Relaxed crystal structures

Na3Li(CO3)2 (C2/m), relaxed in r2SCAN:
{"group": "C2/m", "cell": {"a": 8.685, "b": 5.087, "c": 5.763, "beta": 102.35}, "sites": [["Na", "2a", 0, 0, 0], ["Na", "4i", 0.3327, 0, 0.2669], ["Li", "2c", 0, 0, 0.5], ["C", "4i", 0.3358, 0, 0.7346], ["O", "4i", 0.2076, 0, 0.8126], ["O", "8j", 0.0997, 0.2813, 0.3056]]}

Na2CO3 (C2/m), relaxed in r2SCAN:
{"group": "C2/m", "cell": {"a": 8.792, "b": 5.267, "c": 5.929, "beta": 103.1}, "sites": [["Na", "2a", 0, 0, 0], ["Na", "2c", 0, 0, 0.5], ["Na", "4i", 0.3314, 0, 0.2609], ["C", "4i", 0.336, 0, 0.7505], ["O", "4i", 0.2122, 0, 0.8315], ["O", "8j", 0.1016, 0.2889, 0.2916]]}

Na2Cd(CO3)2 (R-3), relaxed in r2SCAN:
{"group": "R-3", "cell": {"a": 5.023, "c": 17.324}, "sites": [["Cd", "3a", 0, 0, 0], ["Na", "6c", 0, 0, 0.1883], ["C", "6c", 0, 0, 0.4157], ["O", "18f", 0.2925, 0.3921, 0.0837]]}

Y2O2(CO3) (Cm), relaxed in r2SCAN:
{"group": "Cm", "cell": {"a": 6.775, "b": 3.753, "c": 7.587, "beta": 89.49}, "sites": [["Y", "2a", 0.3333, 0, 0.187], ["Y", "2a", 0.67, 0, 0.8148], ["O", "2a", 0.6624, 0, 0.1102], ["O", "2a", 0.3368, 0, 0.887], ["O", "2a", -0.022, 0, 0.3475], ["O", "2a", -0.016, 0, 0.6494], ["C", "2a", 0.071, 0, 0.4962], ["O", "2a", 0.2565, 0, 0.4932]]}

In2O2(CO3) (Cm), relaxed in r2SCAN:
{"group": "Cm", "cell": {"a": 6.997, "b": 3.431, "c": 7.528, "beta": 94.15}, "sites": [["In", "2a", 0.3333, 0, 0.183], ["In", "2a", 0.6311, 0, 0.8254], ["O", "2a", 0.6469, 0, 0.1136], ["O", "2a", 0.3245, 0, 0.8832], ["O", "2a", -0.0346, 0, 0.3392], ["O", "2a", 0.0123, 0, 0.6411], ["C", "2a", 0.0799, 0, 0.4813], ["O", "2a", 0.2555, 0, 0.4682]]}

NaLiCO3 (C2/m), relaxed in r2SCAN:
{"group": "C2/m", "cell": {"a": 8.563, "b": 4.998, "c": 5.478, "beta": 102.77}, "sites": [["Li", "2a", 0, 0, 0], ["Li", "2c", 0, 0, 0.5], ["Na", "4i", 0.3314, 0, 0.2592], ["C", "4i", 0.3365, 0, 0.7505], ["O", "4i", 0.2012, 0, 0.8159], ["O", "8j", 0.0955, 0.2774, 0.2838]]}
